Relaxed structures from a DFT study of Al(C2H5)3Cl adsorbed on Al/Ir-terminated IrAl(110)

They can include metastable forms and reference structures, such as a clean host or a free molecule. Learned potentials proposed many of the starting structures, and made any amorphous part.

A slab (Al33C6ClH15Ir32), relaxed in rev-vdW-DF2 with the first 32 atoms held:
87
Lattice="10.4141 0 0 -3.4714 9.8185 0 0 0 27.5" pbc="T T F"
Ir 0.868 1.227 6
Al 3.471 1.227 6
Ir 6.075 1.227 6
Al 8.678 1.227 6
Al 0 3.682 6
Ir 2.603 3.682 6
Al 5.207 3.682 6
Ir 7.81 3.682 6
Ir -0.868 6.136 6
Al 1.736 6.136 6
Ir 4.339 6.136 6
Al 6.943 6.136 6
Al -1.736 8.591 6
Ir 0.868 8.591 6
Al 3.471 8.591 6
Ir 6.075 8.591 6
Al 0 0 8.126
Ir 2.603 0 8.126
Al 5.207 0 8.126
Ir 7.81 0 8.126
Ir -0.868 2.455 8.126
Al 1.736 2.455 8.126
Ir 4.339 2.455 8.126
Al 6.943 2.455 8.126
Al -1.736 4.909 8.126
Ir 0.868 4.909 8.126
Al 3.471 4.909 8.126
Ir 6.075 4.909 8.126
Ir -2.603 7.364 8.126
Al 0 7.364 8.126
Ir 2.603 7.364 8.126
Al 5.207 7.364 8.126
Ir 0.867 1.225 10.196
Ir 6.073 1.23 10.191
Ir 2.567 3.705 10.208
Ir 7.808 3.681 10.196
Ir -0.834 6.11 10.208
Ir 4.317 6.156 10.213
Ir 0.893 8.577 10.213
Ir 6.078 8.591 10.191
Al 3.469 1.232 10.266
Al 8.678 1.227 10.252
Al -0.01 3.669 10.313
Al 5.202 3.684 10.276
Al 1.735 6.136 10.331
Al 6.947 6.136 10.266
Al -1.732 8.587 10.276
Al 3.478 8.601 10.294
Ir 2.616 0.006 12.275
Ir 7.839 0.041 12.267
Ir 9.506 2.4 12.279
Ir 4.321 2.455 12.272
Ir 6.073 4.924 12.276
Ir -2.599 7.348 12.272
Al 3.49 4.888 12.432
Al -0.028 7.376 12.433
Ir 2.616 7.387 12.372
Al 5.221 0.051 12.478
Al 1.718 2.431 12.473
Al 6.914 2.468 12.546
Ir 0.853 4.891 12.451
Al 8.66 4.886 12.473
Al 5.25 7.395 12.475
Al -3.45 9.798 12.546
C 0.877 4.929 14.643
H 1.967 4.874 14.843
H 0.459 5.936 14.847
Cl 2.857 7.676 14.959
H 0.513 2.859 15.231
H -0.94 3.861 15.212
C 0.133 3.867 15.453
H 3.6 3.625 15.671
H 4.682 5.026 15.67
H -1.203 7.165 15.65
H -0.186 8.614 15.674
C 4.124 4.34 16.329
C -0.683 7.871 16.32
Al 1.841 6.27 16.396
H 0.227 4.022 16.545
H 4.872 3.754 16.888
H -1.471 8.405 16.876
C 3.158 5.091 17.258
C 0.311 7.161 17.253
H 2.618 4.376 17.905
H -0.218 6.425 17.885
H 3.733 5.729 17.956
H 0.742 7.892 17.963

A slab (Al33C6ClH15Ir32), relaxed in rev-vdW-DF2 with the first 32 atoms held:
87
Lattice="10.4141 0 0 -3.4714 9.8185 0 0 0 27.5" pbc="T T F"
Ir 0.868 1.227 6
Al 3.471 1.227 6
Ir 6.075 1.227 6
Al 8.678 1.227 6
Al 0 3.682 6
Ir 2.603 3.682 6
Al 5.207 3.682 6
Ir 7.81 3.682 6
Ir -0.868 6.136 6
Al 1.736 6.136 6
Ir 4.339 6.136 6
Al 6.943 6.136 6
Al -1.736 8.591 6
Ir 0.868 8.591 6
Al 3.471 8.591 6
Ir 6.075 8.591 6
Al 0 0 8.126
Ir 2.603 0 8.126
Al 5.207 0 8.126
Ir 7.81 0 8.126
Ir -0.868 2.455 8.126
Al 1.736 2.455 8.126
Ir 4.339 2.455 8.126
Al 6.943 2.455 8.126
Al -1.736 4.909 8.126
Ir 0.868 4.909 8.126
Al 3.471 4.909 8.126
Ir 6.075 4.909 8.126
Ir -2.603 7.364 8.126
Al 0 7.364 8.126
Ir 2.603 7.364 8.126
Al 5.207 7.364 8.126
Ir 0.874 1.225 10.195
Al 3.474 1.23 10.238
Ir 6.074 1.229 10.186
Ir 2.608 3.685 10.189
Ir 7.777 3.716 10.231
Ir 4.398 6.101 10.241
Ir -0.925 6.164 10.246
Ir 0.861 8.589 10.195
Al 3.472 8.582 10.249
Ir 6.105 8.565 10.216
Al 8.68 1.231 10.259
Al -0.005 3.692 10.26
Al 5.21 3.676 10.285
Al 1.733 6.134 10.264
Al -1.74 8.589 10.282
Al 6.948 6.138 10.386
Ir 2.639 0.025 12.246
Ir 4.311 2.424 12.249
Ir 4.344 9.792 12.249
Ir -0.858 2.469 12.261
Ir 0.867 4.903 12.267
Ir 2.607 7.365 12.258
Al 10.385 0.048 12.443
Al 6.977 2.388 12.424
Al 5.176 7.369 12.447
Al 1.726 2.472 12.513
Al 3.431 4.911 12.463
Al 0.048 7.337 12.484
Ir -2.539 7.467 12.548
Al 1.768 9.808 12.486
Ir 6.048 4.795 12.574
Al -1.695 4.915 12.55
C -2.603 8.553 14.527
H -3.225 9.486 14.51
H -0.707 9.68 14.538
H 4.828 3.471 14.605
Al 6.724 6.179 14.61
H 6.615 1.851 14.731
C 5.841 3.907 14.655
H 7.858 3.082 15.081
H 3.448 5.961 15.103
C -1.259 8.929 15.149
C 6.793 2.838 15.198
H 4.998 8.022 15.211
H 7.256 8.027 15.321
H -0.61 8.051 15.275
H 5.699 4.655 15.463
C 5.26 7.06 15.695
Cl -1.966 5.561 15.82
C 3.964 6.308 16.016
H -1.412 9.389 16.142
H 6.613 2.694 16.278
H 3.243 6.95 16.547
H 5.749 7.349 16.646
H 4.138 5.426 16.653

A slab (Al33C6ClH15Ir32), relaxed in rev-vdW-DF2 with the first 32 atoms held:
87
Lattice="10.4141 0 0 -3.4714 9.8185 0 0 0 27.5" pbc="T T F"
Ir 0.868 1.227 6
Al 3.471 1.227 6
Ir 6.075 1.227 6
Al 8.678 1.227 6
Al 0 3.682 6
Ir 2.603 3.682 6
Al 5.207 3.682 6
Ir 7.81 3.682 6
Ir -0.868 6.136 6
Al 1.736 6.136 6
Ir 4.339 6.136 6
Al 6.943 6.136 6
Al -1.736 8.591 6
Ir 0.868 8.591 6
Al 3.471 8.591 6
Ir 6.075 8.591 6
Al 0 0 8.126
Ir 2.603 0 8.126
Al 5.207 0 8.126
Ir 7.81 0 8.126
Ir -0.868 2.455 8.126
Al 1.736 2.455 8.126
Ir 4.339 2.455 8.126
Al 6.943 2.455 8.126
Al -1.736 4.909 8.126
Ir 0.868 4.909 8.126
Al 3.471 4.909 8.126
Ir 6.075 4.909 8.126
Ir -2.603 7.364 8.126
Al 0 7.364 8.126
Ir 2.603 7.364 8.126
Al 5.207 7.364 8.126
Ir 0.874 1.225 10.196
Ir 6.12 1.196 10.235
Ir 2.607 3.679 10.189
Ir 7.812 3.683 10.191
Ir 4.342 6.131 10.198
Ir -0.896 6.155 10.202
Ir 0.869 8.587 10.191
Ir 6.082 8.586 10.245
Al 3.484 1.235 10.256
Al 8.694 1.228 10.291
Al 0.009 3.69 10.255
Al 5.206 3.671 10.258
Al 1.731 6.125 10.256
Al 6.941 6.135 10.311
Al -1.734 8.594 10.311
Al 3.477 8.579 10.293
Ir 2.641 0.045 12.274
Ir 4.367 2.438 12.263
Ir -0.835 2.492 12.266
Ir 0.865 4.909 12.265
Ir 6.054 4.868 12.283
Ir 2.582 7.32 12.268
Al 5.209 7.285 12.448
Ir -2.576 7.372 12.447
Ir 4.44 9.749 12.4
Al 1.716 9.782 12.449
Al 0.075 0.037 12.471
Al 6.972 2.489 12.451
Al -1.733 4.91 12.471
Al 3.452 4.859 12.542
Al 0.011 7.36 12.46
Al 1.775 2.487 12.554
C -2.237 7.309 14.611
Cl 6.876 0.699 14.681
Al 5.272 9.107 14.825
H -1.626 8.185 14.874
H -0.647 5.83 14.971
H 7.176 7.496 15.029
H 8.116 5.175 15.122
H 0.729 0.309 15.177
H 5.561 5.733 15.173
H 3.515 7.31 15.156
C -1.674 6.069 15.297
H 9.864 1.471 15.494
C 10.156 0.417 15.659
C 4.433 7.537 15.733
C 5.176 6.242 16.075
H -1.636 6.223 16.392
H 4.517 5.523 16.589
H 6.037 6.425 16.736
H 4.072 8.006 16.672
C 10.284 0.114 17.163
H 7.13 8.893 17.342
H 0.613 0.768 17.648
H 9.329 0.257 17.693

A slab (Al33C6ClH15Ir32), relaxed in rev-vdW-DF2 with the first 32 atoms held:
87
Lattice="10.4141 0 0 -3.4714 9.8185 0 0 0 27.5" pbc="T T F"
Ir 0.868 1.227 6
Al 3.471 1.227 6
Ir 6.075 1.227 6
Al 8.678 1.227 6
Al 0 3.682 6
Ir 2.603 3.682 6
Al 5.207 3.682 6
Ir 7.81 3.682 6
Ir -0.868 6.136 6
Al 1.736 6.136 6
Ir 4.339 6.136 6
Al 6.943 6.136 6
Al -1.736 8.591 6
Ir 0.868 8.591 6
Al 3.471 8.591 6
Ir 6.075 8.591 6
Al 0 0 8.126
Ir 2.603 0 8.126
Al 5.207 0 8.126
Ir 7.81 0 8.126
Ir -0.868 2.455 8.126
Al 1.736 2.455 8.126
Ir 4.339 2.455 8.126
Al 6.943 2.455 8.126
Al -1.736 4.909 8.126
Ir 0.868 4.909 8.126
Al 3.471 4.909 8.126
Ir 6.075 4.909 8.126
Ir -2.603 7.364 8.126
Al 0 7.364 8.126
Ir 2.603 7.364 8.126
Al 5.207 7.364 8.126
Ir 0.89 1.215 10.211
Ir 6.073 1.23 10.191
Ir 2.601 3.687 10.194
Ir 7.808 3.68 10.191
Ir 4.335 6.138 10.195
Ir -0.892 6.151 10.214
Ir 0.841 8.611 10.207
Ir 6.1 8.57 10.214
Al 3.477 1.243 10.293
Al 8.681 1.224 10.272
Al 0 3.683 10.265
Al 5.203 3.684 10.254
Al 1.732 6.139 10.275
Al 6.932 6.127 10.297
Al -1.739 8.592 10.312
Al 3.469 8.59 10.265
Ir -0.86 2.457 12.271
Ir 4.362 2.502 12.276
Ir 0.839 4.918 12.272
Ir 6.037 4.868 12.272
Ir 2.595 7.379 12.275
Ir 4.321 9.815 12.266
Ir 2.609 0.018 12.365
Al 0.023 7.357 12.445
Ir 7.741 7.388 12.365
Al 5.223 0.03 12.48
Al 10.372 0.024 12.472
Al 6.954 2.444 12.546
Al 1.747 2.499 12.488
Al 8.654 4.866 12.459
Al 5.159 7.342 12.512
Al 3.44 4.927 12.555
H -0.982 9.328 14.219
Cl -2.192 6.878 14.773
H 9.622 0.161 15.04
H 1.96 1.145 14.993
C 2.53 0.213 15.14
H 4.457 1.28 15.185
H 5.338 7.557 15.425
H 1.085 9.361 15.576
C 3.931 0.445 15.677
C 6.31 9.444 16
H 4.206 8.769 16.053
C 5.228 8.369 16.168
Al -2.233 8.8 16.157
H 9.645 0.417 16.763
H 3.883 0.684 16.753
H -0.406 6.308 17.124
H 5.285 7.888 17.158
H 0.602 7.748 17.318
C -0.244 7.195 17.756
C -1.509 8.061 17.849
H -2.324 7.485 18.325
H -1.329 8.918 18.526
H 0.087 6.834 18.744

A slab (Al33C6ClH15Ir32), relaxed in rev-vdW-DF2 with the first 32 atoms held:
87
Lattice="10.4141 0 0 -3.4714 9.8185 0 0 0 27.5" pbc="T T F"
Ir 0.868 1.227 6
Al 3.471 1.227 6
Ir 6.075 1.227 6
Al 8.678 1.227 6
Al 0 3.682 6
Ir 2.603 3.682 6
Al 5.207 3.682 6
Ir 7.81 3.682 6
Ir -0.868 6.136 6
Al 1.736 6.136 6
Ir 4.339 6.136 6
Al 6.943 6.136 6
Al -1.736 8.591 6
Ir 0.868 8.591 6
Al 3.471 8.591 6
Ir 6.075 8.591 6
Al 0 0 8.126
Ir 2.603 0 8.126
Al 5.207 0 8.126
Ir 7.81 0 8.126
Ir -0.868 2.455 8.126
Al 1.736 2.455 8.126
Ir 4.339 2.455 8.126
Al 6.943 2.455 8.126
Al -1.736 4.909 8.126
Ir 0.868 4.909 8.126
Al 3.471 4.909 8.126
Ir 6.075 4.909 8.126
Ir -2.603 7.364 8.126
Al 0 7.364 8.126
Ir 2.603 7.364 8.126
Al 5.207 7.364 8.126
Ir 0.865 1.227 10.191
Ir 6.049 1.242 10.213
Ir 2.625 3.663 10.213
Ir 7.778 3.707 10.207
Ir -0.865 6.137 10.196
Ir 4.376 6.113 10.208
Ir 0.869 8.588 10.191
Ir 6.075 8.593 10.196
Al 3.465 1.218 10.294
Al 8.675 1.231 10.276
Al -0.004 3.682 10.266
Al 5.207 3.682 10.331
Al 1.741 6.135 10.276
Al 6.952 6.149 10.313
Al -1.735 8.592 10.252
Al 3.473 8.587 10.266
Ir -0.874 2.47 12.272
Ir 0.87 4.894 12.275
Ir -2.564 7.419 12.279
Ir 2.622 7.364 12.272
Ir -0.896 9.777 12.267
Ir 4.327 9.812 12.276
Ir 4.331 2.428 12.372
Al 6.971 2.441 12.433
Al 3.455 4.931 12.432
Ir 6.089 4.927 12.45
Al 10.393 0.021 12.547
Al 1.692 2.423 12.473
Al -1.717 4.932 12.47
Al 0.028 7.35 12.545
Al 5.225 7.387 12.476
Al 1.722 9.767 12.48
C 6.099 4.869 14.641
H 6.388 3.813 14.819
H 5.031 5.06 14.872
Cl 4.033 2.179 14.958
H 6.835 6.857 15.16
H 8.063 5.591 15.257
C 7 5.808 15.443
H 3.261 6.175 15.588
H 7.087 1.231 15.675
H 8.11 2.676 15.699
H 2.195 4.766 15.689
C 7.574 1.959 16.345
C 2.764 5.488 16.297
Al 5.064 3.574 16.395
H 6.836 5.725 16.535
H 2.029 6.095 16.85
H 8.348 1.409 16.905
C 3.766 4.793 17.231
C 6.566 2.654 17.272
H 4.323 5.545 17.82
H 7.085 3.372 17.932
H 6.115 1.91 17.956
H 3.221 4.19 17.981

A slab (Al33C6ClH15Ir32), relaxed in rev-vdW-DF2 with the first 32 atoms held:
87
Lattice="10.4141 0 0 -3.4714 9.8185 0 0 0 27.5" pbc="T T F"
Ir 0.868 1.227 6
Al 3.471 1.227 6
Ir 6.075 1.227 6
Al 8.678 1.227 6
Al 0 3.682 6
Ir 2.603 3.682 6
Al 5.207 3.682 6
Ir 7.81 3.682 6
Ir -0.868 6.136 6
Al 1.736 6.136 6
Ir 4.339 6.136 6
Al 6.943 6.136 6
Al -1.736 8.591 6
Ir 0.868 8.591 6
Al 3.471 8.591 6
Ir 6.075 8.591 6
Al 0 0 8.126
Ir 2.603 0 8.126
Al 5.207 0 8.126
Ir 7.81 0 8.126
Ir -0.868 2.455 8.126
Al 1.736 2.455 8.126
Ir 4.339 2.455 8.126
Al 6.943 2.455 8.126
Al -1.736 4.909 8.126
Ir 0.868 4.909 8.126
Al 3.471 4.909 8.126
Ir 6.075 4.909 8.126
Ir -2.603 7.364 8.126
Al 0 7.364 8.126
Ir 2.603 7.364 8.126
Al 5.207 7.364 8.126
Ir 6.077 1.226 10.186
Ir 2.564 3.7 10.232
Al 5.205 3.687 10.248
Ir 7.84 3.665 10.218
Ir -0.813 6.091 10.247
Ir 4.336 6.14 10.188
Ir 0.868 8.585 10.187
Al 3.473 8.592 10.225
Ir 6.079 8.597 10.19
Al 3.459 1.229 10.258
Al 8.677 1.23 10.281
Ir 0.82 1.277 10.263
Al 1.74 6.131 10.282
Al 6.949 6.139 10.26
Al -1.74 8.588 10.253
Al 0.002 3.677 10.399
Ir 4.333 2.466 12.244
Ir 2.623 7.417 12.233
Ir -0.873 9.79 12.248
Ir 4.323 9.763 12.234
Ir 6.079 4.911 12.256
Ir -2.606 7.375 12.265
Al 6.89 2.456 12.43
Al 3.518 4.912 12.427
Al 8.65 4.954 12.445
Al 5.184 0.028 12.483
Al 5.23 7.343 12.513
Al -0.02 7.396 12.485
Al 6.945 9.784 12.494
Al 1.777 2.377 12.6
Ir 9.46 2.383 12.552
Ir 0.927 5.001 12.579
H 7.126 2.256 14.364
C 8.248 2.249 14.469
H 3.126 5.133 14.466
Al 0.103 3.662 14.569
C 2.018 5.276 14.551
H 2.284 7.443 14.704
H 8.166 0.108 14.871
H 8.34 3.171 15.059
Cl 1.644 2.074 15.189
H 1.857 4.477 15.297
C 1.815 6.614 15.265
C 8.519 1.032 15.359
H 0.752 6.864 15.388
H 9.588 0.901 15.574
H -1.461 6.344 15.577
H 7.754 5.061 15.682
C -1.754 5.461 16.169
H 7.984 1.137 16.32
C -0.625 4.424 16.261
H 2.28 6.585 16.267
H 0.234 4.863 16.798
H -0.943 3.573 16.89
H 8.353 5.822 17.164

A slab (Al33C6ClH15Ir32), relaxed in rev-vdW-DF2 with the first 32 atoms held:
87
Lattice="10.4141 0 0 -3.4714 9.8185 0 0 0 27.5" pbc="T T F"
Ir 0.868 1.227 6
Al 3.471 1.227 6
Ir 6.075 1.227 6
Al 8.678 1.227 6
Al 0 3.682 6
Ir 2.603 3.682 6
Al 5.207 3.682 6
Ir 7.81 3.682 6
Ir -0.868 6.136 6
Al 1.736 6.136 6
Ir 4.339 6.136 6
Al 6.943 6.136 6
Al -1.736 8.591 6
Ir 0.868 8.591 6
Al 3.471 8.591 6
Ir 6.075 8.591 6
Al 0 0 8.126
Ir 2.603 0 8.126
Al 5.207 0 8.126
Ir 7.81 0 8.126
Ir -0.868 2.455 8.126
Al 1.736 2.455 8.126
Ir 4.339 2.455 8.126
Al 6.943 2.455 8.126
Al -1.736 4.909 8.126
Ir 0.868 4.909 8.126
Al 3.471 4.909 8.126
Ir 6.075 4.909 8.126
Ir -2.603 7.364 8.126
Al 0 7.364 8.126
Ir 2.603 7.364 8.126
Al 5.207 7.364 8.126
Ir 0.919 1.195 10.232
Ir 6.078 1.23 10.193
Al 8.689 1.235 10.25
Al -0.005 3.67 10.249
Ir 2.611 3.67 10.195
Ir 7.81 3.684 10.184
Ir -0.874 6.134 10.195
Ir 4.309 6.16 10.204
Ir 6.084 8.588 10.197
Al 3.477 1.209 10.332
Al 5.215 3.698 10.256
Al 1.725 6.124 10.278
Al 6.937 6.133 10.261
Al -1.718 8.594 10.345
Ir 0.849 8.599 10.251
Al 3.475 8.599 10.283
Ir 7.847 0.033 12.263
Ir -0.84 2.437 12.251
Ir 4.396 2.504 12.276
Ir 0.843 4.85 12.255
Ir 6.088 4.914 12.27
Ir 2.632 7.315 12.325
Ir 7.775 7.311 12.299
Al 5.272 0.046 12.408
Al -0.049 7.295 12.424
Al -3.452 9.786 12.427
Al 1.762 2.439 12.458
Al 7.001 2.5 12.527
Al 3.49 4.888 12.479
Al 5.212 7.353 12.501
Al 8.67 4.858 12.57
Ir -0.758 9.796 12.57
H 1.774 2.01 14.447
C 1.972 0.903 14.482
H -0.192 0.673 14.715
Cl 2.247 7.319 14.737
H 7.176 0.217 14.921
H 4.994 1.591 15.035
Al 0.539 8.98 14.957
C 0.746 0.319 15.188
H 2.827 0.95 15.181
H -2.737 9.041 15.187
C 5.152 0.681 15.649
H -1.343 7.351 15.75
C 6.65 0.454 15.87
H 0.696 0.668 16.234
H 7.144 1.345 16.293
C -0.595 7.983 16.26
H 3.371 9.427 16.548
H 4.68 0.908 16.627
H 0.693 6.278 16.773
H -1.173 8.738 16.821
C 0.209 7.136 17.261
H 1.003 7.719 17.755
H -0.439 6.735 18.058
